Relaxed structures from a DFT study of an adatom of Ni on free-standing monolayer InSe

They can include metastable forms and reference structures, such as a clean host or a free molecule. Learned potentials proposed many of the starting structures, and made any amorphous part.

A slab (In72NiSe72, charge -2, net moment 2 μB), relaxed in r2SCAN+rVV10:
145
Lattice="24.0428 0 0 -12.0214 20.8217 0 0 0 21" pbc="T T F"
Se -0.002 2.635 7.503
Se 9.971 19.649 7.798
Se -9.98 19.653 7.805
Se 4.001 2.315 7.915
Se 8.015 2.315 7.92
Se 12.018 2.316 7.934
Se 16.021 2.315 7.917
Se 20.036 2.315 7.911
Se -2.034 5.85 7.895
Se 2.028 5.847 7.898
Se 6.019 5.801 7.913
Se 10.019 5.796 7.94
Se 14.016 5.796 7.939
Se 18.017 5.801 7.91
Se -4.027 9.288 7.933
Se -0.003 9.295 7.907
Se 4.02 9.286 7.935
Se -2.005 19.665 7.935
Se 1.997 19.664 7.934
Se 8.02 9.274 7.96
Se 12.018 9.276 7.972
Se 16.016 9.274 7.958
Se -6.035 12.748 7.982
Se -2.014 12.742 7.95
Se 2.007 12.741 7.951
Se 6.027 12.746 7.982
Se 10.019 12.75 7.996
Se 14.017 12.75 7.997
Se -8.041 16.211 7.985
Se -4.018 16.2 7.964
Se -0.004 16.2 7.951
Se 4.01 16.2 7.962
Se 8.03 16.208 7.981
Se -6.009 19.657 7.97
Se 6.001 19.657 7.967
Se 12.017 16.23 8.095
In -0.009 0.363 8.86
In -1.944 3.488 9.103
In 1.938 3.486 9.107
In 8.013 0.006 9.212
In 12.018 -0.001 9.21
In 16.022 0.006 9.21
In 5.999 3.478 9.18
In 10.009 3.473 9.205
In 14.027 3.473 9.203
In 18.038 3.477 9.176
In 8.009 6.948 9.214
In 16.027 6.948 9.211
In -0.004 6.969 9.162
In 4.02 6.964 9.199
In 12.018 6.951 9.224
In 20.015 6.965 9.196
In -6.02 10.428 9.235
In -2.008 10.419 9.208
In 2.002 10.419 9.209
In 6.013 10.426 9.237
In -4.015 13.892 9.24
In -0.004 13.887 9.225
In 4.008 13.892 9.24
In -6.035 17.344 9.248
In 6.027 17.344 9.246
In -2.011 17.358 9.224
In 2.003 17.358 9.223
In -8.075 20.807 9.181
In 8.069 20.806 9.174
In 10.014 10.432 9.252
In 14.023 10.432 9.251
In -8.028 13.925 9.273
In 8.02 13.923 9.272
In 12.018 13.894 9.297
In -10.034 17.475 9.312
In 10.021 17.472 9.307
In 12.017 19.576 11.1
In -1.9 3.314 11.913
In 1.893 3.313 11.917
In -0.003 6.905 11.945
In 8.018 0 11.994
In 16.02 -0.001 11.992
In 6.002 3.469 11.964
In 10.009 3.469 11.993
In 14.028 3.469 11.992
In 18.034 3.469 11.96
In 3.985 6.897 11.98
In 8.003 6.936 12.002
In 12.018 6.943 12.011
In 16.033 6.935 11.999
In 20.051 6.898 11.977
In -5.997 10.388 12.021
In -2 10.386 11.998
In 1.994 10.386 11.998
In 5.99 10.388 12.023
In 10.009 10.417 12.04
In 14.027 10.416 12.039
In -4.003 13.872 12.028
In -0.003 13.871 12.013
In 3.997 13.873 12.028
In -6.012 17.331 12.039
In 6.006 17.331 12.037
In -2.003 17.351 12.011
In 1.997 17.351 12.011
In -8.058 20.802 11.984
In -0.002 20.818 11.998
In 8.055 20.804 11.977
In -8.004 13.884 12.063
In 7.997 13.885 12.062
In 12.018 13.876 12.076
In -9.947 17.375 12.132
In 9.941 17.372 12.128
Se 3.988 2.321 13.199
Se 20.049 2.321 13.194
Se -1.985 5.685 13.171
Se 1.978 5.685 13.173
Se 6.004 19.677 13.248
Se -0.005 2.178 13.315
Se 8.002 2.318 13.263
Se 12.019 2.316 13.265
Se 16.035 2.318 13.26
Se 6.001 5.771 13.265
Se 10.011 5.78 13.275
Se 14.025 5.78 13.274
Se 18.035 5.77 13.261
Se -3.99 9.209 13.273
Se -0.003 9.208 13.259
Se 3.983 9.209 13.275
Se 8.002 9.239 13.296
Se 12.018 9.247 13.302
Se 16.034 9.238 13.294
Se -5.992 12.693 13.306
Se -1.997 12.697 13.285
Se 1.991 12.698 13.286
Se 5.985 12.694 13.307
Se 10.001 12.715 13.339
Se 14.035 12.714 13.339
Se -3.986 16.186 13.302
Se -0.003 16.187 13.286
Se 3.981 16.187 13.302
Se 12.019 16.203 13.311
Se -6.007 19.675 13.253
Se -2.001 19.668 13.282
Se 1.997 19.668 13.281
Ni 12.023 20.662 13.331
Se -7.938 16.149 13.404
Se 7.932 16.149 13.403
Se -9.896 19.685 13.497
Se 9.893 19.685 13.49

A slab (In72NiSe72), relaxed in r2SCAN+rVV10:
145
Lattice="24.0428 0 0 -12.0214 20.8217 0 0 0 21" pbc="T T F"
Se 20.036 2.332 7.743
Se 3.991 16.184 7.749
Se 12.038 16.185 7.744
Se -0.005 2.314 7.779
Se 4.004 2.312 7.768
Se 8.014 2.312 7.768
Se 12.023 2.312 7.767
Se 16.033 2.314 7.777
Se -2.002 5.784 7.775
Se 2.002 5.783 7.772
Se 6.009 5.785 7.769
Se 10.018 5.784 7.768
Se 14.026 5.783 7.769
Se 18.032 5.786 7.772
Se -4.006 9.255 7.772
Se 0.001 9.254 7.774
Se 4.008 9.256 7.773
Se 8.014 9.256 7.768
Se 12.021 9.256 7.77
Se 16.03 9.254 7.77
Se -6.009 12.724 7.771
Se -2.002 12.724 7.774
Se 2.004 12.723 7.777
Se 6.007 12.728 7.781
Se 10.02 12.728 7.778
Se 14.026 12.723 7.772
Se -8.013 16.195 7.774
Se -4.006 16.194 7.772
Se 0 16.194 7.775
Se 8.015 16.211 7.765
Se -10.021 19.66 7.778
Se -6.013 19.664 7.77
Se -2.001 19.664 7.771
Se 2.005 19.66 7.778
Se 6.024 19.657 7.761
Se 10.002 19.655 7.769
In 4.007 0.001 9.048
In 8.014 -0.001 9.044
In 12.022 0.001 9.048
In 20.032 0.027 9.033
In 2.005 3.47 9.049
In 6.009 3.469 9.042
In 10.019 3.469 9.041
In 14.023 3.47 9.046
In 18.041 3.473 9.048
In -4.007 6.942 9.047
In 0.001 6.941 9.049
In 4.006 6.941 9.046
In 8.014 6.941 9.043
In 12.022 6.941 9.043
In 16.028 6.942 9.046
In -6.01 10.411 9.047
In -2.003 10.411 9.049
In 10.017 10.409 9.048
In 14.026 10.409 9.046
In -8.012 13.879 9.046
In -4.006 13.881 9.048
In 8.014 13.9 9.03
In 12.028 13.887 9.048
In 5.988 17.339 9.033
In 10.042 17.334 9.037
In 14.021 17.342 9.05
In -6.009 17.351 9.047
In -2.004 17.351 9.048
In 4.023 20.812 9.027
In 12.005 20.812 9.028
In 22.03 3.471 9.052
In 2.003 10.41 9.051
In 6.012 10.409 9.051
In 0 13.881 9.051
In 4.001 13.887 9.056
In 2.006 17.343 9.053
In 4.003 0.001 11.833
In 8.014 -0.001 11.829
In 12.026 0.002 11.833
In 20.031 0.027 11.818
In 2.002 3.466 11.834
In 6.01 3.469 11.827
In 10.018 3.469 11.826
In 14.024 3.467 11.831
In 18.038 3.468 11.835
In 22.033 3.461 11.839
In -4.007 6.94 11.832
In 0.001 6.939 11.834
In 4.007 6.941 11.831
In 8.014 6.941 11.828
In 12.022 6.94 11.829
In 16.028 6.94 11.83
In -6.01 10.411 11.832
In -2.002 10.411 11.834
In 2.005 10.411 11.836
In 6.015 10.413 11.836
In 10.015 10.412 11.832
In 14.025 10.41 11.83
In -8.014 13.881 11.831
In -4.006 13.882 11.833
In 0.003 13.882 11.836
In 4.011 13.89 11.843
In 8.018 13.915 11.813
In 12.022 13.887 11.835
In 2.012 17.35 11.84
In 5.988 17.339 11.815
In 10.042 17.333 11.821
In 14.016 17.35 11.837
In -6.011 17.352 11.831
In -2.003 17.352 11.833
In 4.038 20.807 11.811
In 11.989 20.802 11.811
Ni 8.02 18.507 12.886
Se -0.002 2.297 13.097
Se 4.009 2.314 13.107
Se 8.014 2.314 13.102
Se 12.019 2.315 13.107
Se 16.03 2.302 13.094
Se 20.031 2.311 13.126
Se -2.004 5.78 13.106
Se 2.004 5.781 13.107
Se 6.012 5.782 13.103
Se 10.018 5.783 13.102
Se 14.025 5.782 13.104
Se 18.031 5.784 13.106
Se -4.007 9.254 13.108
Se 0.001 9.253 13.109
Se 4.01 9.255 13.109
Se 8.016 9.25 13.109
Se 12.021 9.254 13.105
Se 16.029 9.254 13.107
Se -6.01 12.725 13.107
Se -2.003 12.725 13.109
Se 2.006 12.724 13.111
Se 6.027 12.733 13.098
Se 10.01 12.731 13.095
Se 14.025 12.723 13.105
Se -8.016 16.196 13.105
Se -4.008 16.196 13.108
Se 0 16.197 13.109
Se 4.01 16.197 13.127
Se 12.019 16.192 13.127
Se -10.032 19.67 13.096
Se -6.012 19.666 13.105
Se -2.002 19.667 13.105
Se 2.019 19.673 13.096
Se 8.005 16.156 13.255
Se 5.975 19.678 13.253
Se 10.05 19.687 13.257

A slab (In72NiSe72), relaxed in HSE06:
145
Lattice="24.2335 0 0 -12.1167 20.9868 0 0 0 21" pbc="T T F"
Se -0.003 2.335 7.798
Se 4.039 2.331 7.794
Se 8.078 2.332 7.797
Se 12.118 2.332 7.796
Se 16.158 2.334 7.8
Se 20.195 2.349 7.771
Se -2.019 5.832 7.798
Se 2.02 5.829 7.796
Se 6.059 5.83 7.797
Se 10.098 5.83 7.797
Se 14.136 5.829 7.798
Se 18.174 5.832 7.798
Se -4.039 9.328 7.797
Se 0 9.328 7.797
Se 4.039 9.328 7.797
Se 8.078 9.328 7.795
Se 12.116 9.328 7.797
Se 16.156 9.327 7.798
Se -6.058 12.825 7.797
Se -2.021 12.825 7.797
Se 2.017 12.823 7.797
Se 6.055 12.826 7.798
Se 10.101 12.827 7.8
Se 14.138 12.823 7.798
Se -8.075 16.323 7.798
Se -4.039 16.323 7.797
Se -0.003 16.322 7.797
Se 4.025 16.315 7.773
Se 8.079 16.338 7.784
Se 12.133 16.314 7.768
Se -10.096 19.816 7.797
Se -6.059 19.821 7.797
Se -2.018 19.821 7.798
Se 2.019 19.818 7.799
Se 6.071 19.815 7.784
Se 10.083 19.812 7.785
In 20.194 0.024 9.037
In 6.058 3.497 9.049
In 10.098 3.498 9.05
In 8.078 6.996 9.05
In 8.077 14.008 9.025
In 2.02 17.483 9.05
In 6.041 17.479 9.034
In 10.121 17.475 9.036
In 14.134 17.482 9.05
In 4.053 20.978 9.027
In 12.102 20.978 9.022
In 4.04 0.002 9.051
In 8.078 0 9.05
In 12.117 0.002 9.053
In 2.022 3.498 9.05
In 14.135 3.498 9.053
In 18.182 3.499 9.051
In 22.207 3.499 9.051
In -4.039 6.997 9.051
In 0.001 6.996 9.051
In 4.039 6.996 9.05
In 12.117 6.996 9.051
In 16.155 6.996 9.052
In -6.059 10.493 9.052
In -2.019 10.493 9.051
In 2.02 10.493 9.051
In 6.06 10.492 9.051
In 10.096 10.492 9.052
In 14.136 10.492 9.052
In -8.077 13.99 9.051
In -4.039 13.992 9.051
In -0.002 13.99 9.051
In 4.034 13.995 9.05
In 12.122 13.997 9.05
In -6.057 17.49 9.051
In -2.02 17.489 9.051
In 4.036 0.001 11.85
In 8.078 0 11.85
In 20.196 0.028 11.835
In 2.019 3.495 11.849
In 6.058 3.497 11.848
In 10.098 3.497 11.849
In -4.039 6.995 11.85
In 0 6.995 11.85
In 4.038 6.996 11.85
In 8.078 6.997 11.849
In 0 13.991 11.85
In 8.077 14.02 11.823
In -6.059 17.49 11.85
In 6.036 17.475 11.831
In 10.124 17.474 11.836
In 4.063 20.972 11.825
In 12.093 20.973 11.818
In 12.121 0.001 11.851
In 14.138 3.495 11.852
In 18.18 3.493 11.852
In 22.209 3.492 11.852
In 12.117 6.996 11.851
In 16.155 6.995 11.85
In -6.059 10.493 11.851
In -2.019 10.493 11.851
In 2.02 10.494 11.85
In 6.061 10.496 11.85
In 10.095 10.496 11.851
In 14.135 10.493 11.851
In -8.079 13.992 11.85
In -4.039 13.992 11.851
In 4.04 13.997 11.851
In 12.115 13.999 11.851
In -2.02 17.489 11.85
In 2.025 17.487 11.851
In 14.129 17.488 11.852
Ni 8.101 18.653 12.882
Se -0.001 2.317 13.088
Se 4.039 2.332 13.103
Se 8.078 2.332 13.102
Se 12.117 2.332 13.105
Se 16.159 2.317 13.091
Se 20.193 2.332 13.119
Se -2.019 5.827 13.101
Se 2.019 5.827 13.103
Se 6.059 5.83 13.101
Se 10.097 5.83 13.102
Se 14.137 5.828 13.104
Se 18.174 5.828 13.102
Se -4.039 9.327 13.104
Se 0.001 9.327 13.103
Se 4.041 9.329 13.103
Se 8.078 9.327 13.104
Se 12.115 9.329 13.104
Se 16.155 9.327 13.104
Se -6.059 12.826 13.104
Se -2.02 12.825 13.104
Se 2.021 12.826 13.102
Se 6.069 12.834 13.09
Se 10.086 12.836 13.089
Se 14.134 12.826 13.102
Se -8.08 16.325 13.101
Se -4.04 16.324 13.104
Se 0.001 16.324 13.102
Se 4.038 16.323 13.115
Se 12.117 16.323 13.121
Se -10.111 19.826 13.088
Se -6.061 19.822 13.103
Se -2.018 19.822 13.103
Se 2.033 19.825 13.092
Se 8.064 16.286 13.23
Se 6.029 19.831 13.224
Se 10.132 19.85 13.232

A slab (In72NiSe72, charge +2), relaxed in HSE06:
145
Lattice="24.2335 0 0 -12.1167 20.9868 0 0 0 21" pbc="T T F"
Se 0.021 2.344 7.717
Se 20.212 2.33 7.706
Se 5.999 19.787 7.699
Se 10.105 19.837 7.704
Se 4.081 2.327 7.75
Se 8.094 2.332 7.788
Se 12.118 2.332 7.794
Se 16.128 2.321 7.772
Se 6.076 5.84 7.784
Se 10.108 5.834 7.802
Se 14.137 5.835 7.807
Se -2.015 5.856 7.759
Se 2.036 5.87 7.75
Se 18.174 5.858 7.791
Se -4.043 9.333 7.801
Se -0.003 9.338 7.788
Se 4.047 9.342 7.789
Se 8.086 9.334 7.802
Se 12.122 9.331 7.814
Se 16.154 9.329 7.816
Se -6.063 12.822 7.808
Se -2.028 12.823 7.799
Se 2.01 12.821 7.79
Se 6.059 12.826 7.794
Se 10.102 12.823 7.806
Se 14.137 12.822 7.815
Se -8.073 16.316 7.799
Se -4.045 16.316 7.798
Se -0.017 16.313 7.79
Se 4.011 16.304 7.771
Se 8.054 16.304 7.769
Se 12.141 16.307 7.788
Se -10.072 19.811 7.757
Se -6.049 19.813 7.786
Se -2.027 19.815 7.789
Se 1.99 19.807 7.772
In 0.026 0.009 8.922
In -1.998 3.515 8.923
In 2.064 3.524 8.921
In 18.18 3.489 8.9
In 10.092 17.497 8.897
In 8.022 20.954 8.873
In 4.065 0.004 9.021
In 8.084 0.002 9.046
In 6.09 3.513 9.033
In -4.03 7.016 9.042
In 0.017 7.016 9.023
In 4.068 7.016 9.034
In 2.023 10.497 9.047
In 4.027 13.977 9.043
In -10.075 17.485 9.039
In 1.996 17.475 9.037
In 6.019 17.47 9.003
In -0.018 20.984 9.043
In 4.003 20.962 9.005
In 10.103 3.504 9.054
In 14.114 3.507 9.052
In 8.092 7.004 9.055
In 12.114 7.001 9.067
In 16.138 7.007 9.066
In -6.061 10.498 9.066
In -2.019 10.502 9.055
In 6.066 10.495 9.054
In 10.1 10.488 9.067
In 14.134 10.492 9.075
In -8.074 13.986 9.065
In -4.041 13.99 9.061
In -0.008 13.986 9.052
In 8.074 13.968 9.051
In 12.118 13.97 9.064
In -6.051 17.485 9.053
In -2.028 17.485 9.051
In 7.907 20.888 11.649
In -2.057 3.587 11.719
In 2.182 3.593 11.713
In 17.997 3.582 11.707
In 10.081 17.293 11.705
In -12.056 20.909 11.718
In 4.062 0.01 11.822
In 8.078 0.002 11.847
In 6.1 3.516 11.837
In -4.032 7.008 11.843
In 0.02 7.01 11.824
In 4.076 7.024 11.837
In 2.021 10.493 11.848
In 4.023 13.974 11.843
In -10.084 17.487 11.84
In 1.997 17.476 11.839
In 6.01 17.456 11.804
In -0.023 20.982 11.843
In 3.987 20.961 11.806
In 10.103 3.505 11.856
In 14.106 3.506 11.857
In 8.094 7.005 11.857
In 12.114 7.001 11.87
In 16.135 7.008 11.871
In -6.058 10.496 11.867
In -2.019 10.494 11.856
In 6.067 10.495 11.857
In 10.1 10.488 11.869
In 14.133 10.492 11.878
In -8.075 13.991 11.866
In -4.042 13.99 11.862
In -0.008 13.984 11.853
In 8.069 13.961 11.855
In 12.117 13.967 11.869
In -6.058 17.49 11.854
In -2.03 17.485 11.853
Se 20.321 2.144 13.112
Se 4.042 2.345 13.075
Se 8.083 2.332 13.108
Se 12.12 2.322 13.115
Se 16.184 2.312 13.078
Se -2.001 5.8 13.093
Se 2.034 5.827 13.077
Se 6.067 5.834 13.104
Se 10.101 5.829 13.121
Se 14.14 5.822 13.127
Se 18.202 5.78 13.096
Se -4.036 9.309 13.117
Se 0.001 9.31 13.103
Se 4.042 9.332 13.11
Se 8.079 9.331 13.121
Se 12.118 9.329 13.132
Se 16.164 9.321 13.133
Se -6.062 12.824 13.124
Se -2.024 12.817 13.115
Se 2.012 12.816 13.109
Se 6.052 12.834 13.115
Se 10.092 12.833 13.126
Se 14.135 12.836 13.132
Se -8.092 16.336 13.115
Se -4.049 16.324 13.114
Se -0.009 16.318 13.107
Se 4.027 16.313 13.093
Se 8.075 16.357 13.077
Se 12.087 16.371 13.094
Se -10.113 19.85 13.091
Se -6.073 19.831 13.102
Se -2.031 19.819 13.108
Se 2.004 19.816 13.094
Se 6.013 19.794 13.067
Se 9.998 20.02 13.109
Se 0.138 2.412 13.19
Ni 22.449 1.299 13.301

A slab (In72NiSe72, charge +2, net moment 2 μB), relaxed in HSE06:
145
Lattice="24.2335 0 0 -12.1167 20.9868 0 0 0 21" pbc="T T F"
Se -0.001 2.332 7.716
Se 4.058 2.33 7.725
Se 8.083 2.34 7.739
Se 12.119 2.34 7.741
Se 16.143 2.328 7.727
Se 20.207 2.328 7.717
Se -2.017 5.839 7.733
Se 2.028 5.847 7.725
Se 6.066 5.834 7.742
Se 10.101 5.831 7.747
Se 14.136 5.832 7.745
Se 18.174 5.843 7.73
Se -4.046 9.318 7.736
Se 0.009 9.319 7.734
Se 4.049 9.327 7.739
Se 8.081 9.33 7.747
Se 12.12 9.329 7.749
Se 16.151 9.325 7.746
Se 6.067 12.822 7.74
Se 10.1 12.823 7.745
Se 14.132 12.822 7.745
Se -8.089 16.321 7.736
Se 4.051 16.321 7.733
Se 8.068 16.313 7.726
Se 12.128 16.314 7.73
Se -10.088 19.818 7.733
Se -6.061 19.833 7.734
Se 2.023 19.833 7.733
Se 6.05 19.816 7.727
Se 10.1 19.833 7.717
Se -6.081 12.812 7.76
Se -2.021 12.808 7.832
Se 2.043 12.812 7.764
Se -4.055 16.331 7.829
Se 0.014 16.331 7.839
Se -2.019 19.848 7.762
In 2.031 3.504 8.923
In 18.174 3.498 8.922
In 10.097 17.487 8.922
In 8.069 20.981 8.95
In 0.011 0 8.951
In 4.04 0.01 8.994
In 8.06 0.026 9.003
In 12.136 0.025 9.002
In 16.16 0.007 8.992
In -2.013 3.507 8.952
In 6.069 3.509 8.995
In 10.1 3.506 9.002
In 14.133 3.508 8.998
In 0.009 6.99 8.994
In 4.055 6.999 8.995
In 8.086 7 9.001
In 12.116 6.999 9.003
In 16.147 6.996 9.001
In 20.192 6.99 8.996
In -2.019 10.424 9.007
In 2.034 10.464 9.002
In 6.067 10.492 9.001
In 10.1 10.491 9.003
In 14.133 10.491 9.006
In 18.166 10.468 9.005
In -4.08 13.969 8.997
In 0.037 13.965 8.993
In 4.072 13.996 9.002
In 8.085 13.982 8.997
In 12.113 13.983 9
In 16.129 13.996 9.005
In -6.117 17.524 9.007
In -2.025 17.535 8.994
In 2.082 17.525 9.004
In 6.067 17.488 8.992
In 14.13 17.489 8.996
In 18.091 3.537 11.719
In -2.025 3.567 11.748
In 2.12 3.556 11.719
In 10.089 17.395 11.719
In -12.06 20.948 11.748
In 8.011 20.948 11.746
In 4.042 0.012 11.796
In 8.06 0.026 11.801
In 12.134 0.024 11.8
In 16.154 0.007 11.795
In 6.077 3.511 11.799
In 10.101 3.506 11.804
In 14.127 3.508 11.801
In 0.012 6.992 11.796
In 4.06 7.005 11.799
In 8.087 7.001 11.803
In 12.116 6.999 11.805
In 16.146 6.997 11.805
In 20.189 6.99 11.799
In -2.019 10.421 11.804
In 2.033 10.464 11.801
In 6.068 10.492 11.803
In 10.1 10.49 11.805
In 14.132 10.491 11.808
In 18.166 10.468 11.804
In -4.08 13.969 11.817
In 0.037 13.965 11.818
In 4.07 13.995 11.8
In 8.082 13.977 11.801
In 12.113 13.981 11.804
In 16.129 13.996 11.804
In -6.12 17.525 11.804
In -2.026 17.535 11.818
In 2.082 17.525 11.802
In 6.064 17.483 11.795
In 14.129 17.487 11.799
Se 4.038 2.343 13.048
Se 16.166 2.337 13.05
Se 2.029 5.823 13.048
Se 18.178 5.807 13.049
Se -2.021 12.805 12.981
Se 2.045 12.81 13.044
Se -4.057 16.332 12.984
Se 0.015 16.332 12.972
Se 8.087 16.328 13.049
Se 12.099 16.337 13.048
Se -2.02 19.85 13.046
Se 8.08 2.341 13.065
Se 12.12 2.339 13.065
Se 20.16 2.337 13.081
Se 0.072 2.374 13.106
Se -2.015 5.836 13.064
Se 6.064 5.833 13.057
Se 10.1 5.831 13.06
Se 14.137 5.829 13.061
Se -4.048 9.31 13.072
Se 0.012 9.312 13.07
Se 4.048 9.325 13.065
Se 8.081 9.329 13.06
Se 12.119 9.328 13.063
Se 16.153 9.32 13.066
Se -6.083 12.811 13.053
Se 6.067 12.824 13.065
Se 10.098 12.826 13.06
Se 14.129 12.826 13.066
Se -8.097 16.324 13.072
Se 4.056 16.321 13.069
Se -10.09 19.822 13.064
Se -6.066 19.839 13.07
Se 2.026 19.837 13.069
Se 6.048 19.815 13.065
Se 10.084 19.785 13.083
Ni 22.272 1.195 13.284

A slab (In72NiSe72, charge +1, net moment 1 μB), relaxed in HSE06:
145
Lattice="24.2335 0 0 -12.1167 20.9868 0 0 0 21" pbc="T T F"
Se 0.004 2.424 7.348
Se -10.019 19.77 7.361
Se 10.017 19.764 7.354
Se 4.057 2.335 7.459
Se 8.087 2.326 7.488
Se 12.12 2.324 7.494
Se 16.152 2.325 7.49
Se 20.185 2.331 7.464
Se -2.024 5.84 7.482
Se 2.028 5.844 7.475
Se 6.065 5.83 7.483
Se 10.102 5.823 7.489
Se 14.138 5.822 7.491
Se 18.174 5.827 7.488
Se -4.04 9.326 7.492
Se -0.001 9.331 7.484
Se 4.04 9.328 7.487
Se 8.077 9.321 7.487
Se 12.119 9.317 7.488
Se 16.159 9.32 7.491
Se -6.057 12.818 7.493
Se -2.021 12.823 7.492
Se 2.017 12.822 7.491
Se 6.054 12.816 7.487
Se 10.094 12.811 7.483
Se 14.14 12.811 7.485
Se -8.072 16.307 7.485
Se -4.037 16.317 7.489
Se -0.003 16.319 7.493
Se 4.031 16.315 7.487
Se 8.064 16.301 7.476
Se 12.118 16.297 7.454
Se -6.046 19.816 7.487
Se -2.018 19.816 7.495
Se 2.016 19.815 7.494
Se 6.042 19.812 7.483
In 24.23 0 8.308
In 4.049 0.004 8.697
In 8.09 0 8.748
In 2.035 3.506 8.685
In 6.078 3.504 8.732
In 10.106 3.496 8.747
In 14.133 3.494 8.748
In 18.163 3.5 8.735
In 22.209 3.501 8.69
In 0.002 7.005 8.731
In 4.053 7.003 8.739
In 8.087 6.993 8.742
In 12.119 6.988 8.746
In 16.152 6.991 8.746
In 20.185 7 8.744
In -2.02 10.493 8.745
In 2.02 10.492 8.744
In 6.06 10.487 8.744
In 10.099 10.478 8.742
In 14.137 10.478 8.744
In 18.174 10.488 8.749
In -4.038 13.986 8.747
In -0.002 13.987 8.747
In 4.036 13.983 8.745
In 8.073 13.969 8.74
In 12.117 13.963 8.729
In 16.157 13.972 8.745
In -6.051 17.479 8.737
In -2.019 17.483 8.749
In 2.015 17.482 8.748
In 6.047 17.475 8.733
In 10.095 17.46 8.686
In 14.131 17.468 8.695
In 4.026 20.983 8.747
In 8.067 20.982 8.693
In 0 20.982 8.752
In 24.21 0.016 11.07
In 8.081 0.001 11.548
In 20.165 0.034 11.502
In 4.067 0.057 11.505
In 2.094 3.519 11.492
In 6.096 3.515 11.534
In 10.109 3.496 11.547
In 14.133 3.494 11.548
In 18.15 3.507 11.537
In 22.166 3.498 11.499
In 0.003 6.996 11.528
In 4.053 7.002 11.539
In 8.089 6.995 11.543
In 12.12 6.988 11.546
In 16.152 6.992 11.546
In 20.189 6.995 11.544
In -2.019 10.491 11.545
In 2.019 10.49 11.544
In 6.06 10.487 11.545
In 10.098 10.475 11.542
In 14.138 10.475 11.544
In 18.174 10.488 11.549
In 12.116 13.941 11.531
In -4.041 13.989 11.547
In -0.002 13.987 11.547
In 4.037 13.985 11.545
In 8.074 13.969 11.54
In 16.152 13.978 11.545
In 10.112 17.404 11.493
In 14.095 17.427 11.503
In -6.064 17.487 11.533
In -2.024 17.483 11.549
In 2.017 17.482 11.548
In 6.056 17.479 11.53
In 4.033 20.983 11.547
In -0.001 20.982 11.553
Se 0.027 2.258 12.666
Se 10.177 19.828 12.661
Se -10.186 19.865 12.661
Se 4.057 2.348 12.793
Se 8.084 2.33 12.802
Se 12.12 2.326 12.807
Se 16.158 2.325 12.803
Se 20.193 2.329 12.789
Se -2.01 5.8 12.776
Se 2.021 5.813 12.778
Se 6.064 5.831 12.798
Se 10.1 5.825 12.802
Se 14.139 5.823 12.804
Se 18.177 5.824 12.802
Se -4.036 9.32 12.802
Se 0 9.314 12.796
Se 4.038 9.323 12.8
Se 8.078 9.322 12.801
Se 12.118 9.319 12.801
Se 16.158 9.32 12.804
Se -6.063 12.825 12.803
Se -2.023 12.821 12.801
Se 2.018 12.82 12.8
Se 6.058 12.82 12.801
Se 10.095 12.812 12.796
Se 14.136 12.812 12.8
Se -8.106 16.338 12.778
Se -4.055 16.326 12.8
Se -0.004 16.319 12.803
Se 4.046 16.321 12.797
Se 8.089 16.321 12.78
Se 12.108 16.289 12.793
Se -6.091 19.828 12.781
Se -2.027 19.816 12.805
Se 2.023 19.814 12.805
Se 6.085 19.819 12.78
Ni 24.221 -0.001 13.652
